Relaxed crystal structures

ErCoC (P42/mmc), relaxed in r2SCAN:
{"group": "P4_2/mmc", "cell": {"a": 3.612, "c": 6.781}, "sites": [["Er", "2e", 0, 0, 0.25], ["Co", "2b", 0.5, 0.5, 0], ["C", "2c", 0, 0.5, 0]]}

ErCoC (P42/mmc), relaxed in PBEsol:
{"group": "P4_2/mmc", "cell": {"a": 3.568, "c": 6.682}, "sites": [["Er", "2e", 0, 0, 0.25], ["Co", "2b", 0.5, 0.5, 0], ["C", "2c", 0, 0.5, 0]]}

LaPt2B2C (I4/mmm), relaxed in r2SCAN:
{"group": "I4/mmm", "cell": {"a": 3.883, "c": 10.751}, "sites": [["La", "2a", 0, 0, 0], ["Pt", "4d", 0, 0.5, 0.25], ["B", "4e", 0, 0, 0.3619], ["C", "2b", 0, 0, 0.5]]}

Tm4B3C4 (P-1), relaxed in r2SCAN:
{"group": "P-1", "cell": {"a": 3.437, "b": 3.529, "c": 11.8, "alpha": 92.59, "beta": 96.72, "gamma": 90.1}, "sites": [["Tm", "2i", 0.1903, 0.9778, 0.3496], ["Tm", "2i", 0.3967, 0.5506, 0.8592], ["B", "1a", 0, 0, 0], ["B", "2i", 0.2641, 0.5061, 0.5411], ["C", "2i", 0.0991, 0.9414, 0.1217], ["C", "2i", 0.3169, 0.5253, 0.6688]]}

Sc3RuC4 (Immm), relaxed in r2SCAN:
{"group": "Immm", "cell": {"a": 3.311, "b": 4.495, "c": 12.366}, "sites": [["Sc", "2a", 0, 0, 0], ["Sc", "4j", 0.5, 0, 0.3105], ["Ru", "2c", 0.5, 0.5, 0], ["C", "8l", 0, 0.3416, 0.3705]]}

Sc5Re2C7 (Cmmm), relaxed in r2SCAN:
{"group": "Cmmm", "cell": {"a": 7.772, "b": 13.658, "c": 3.215}, "sites": [["Sc", "2a", 0, 0, 0], ["Sc", "8q", 0.2105, 0.3717, 0.5], ["Re", "4i", 0, 0.2152, 0], ["C", "2b", 0.5, 0, 0], ["C", "4e", 0.25, 0.25, 0], ["C", "4g", 0.3269, 0, 0], ["C", "4j", 0, 0.1191, 0.5]]}

Tb2Cr2C3 (C2/m), relaxed in r2SCAN:
{"group": "C2/m", "cell": {"a": 10.386, "b": 3.405, "c": 5.572, "beta": 105.56}, "sites": [["Tb", "4i", 0.3951, 0, 0.6824], ["Cr", "4i", 0.1567, 0, 0.8916], ["C", "2a", 0, 0, 0], ["C", "4i", 0.2881, 0, 0.2266]]}
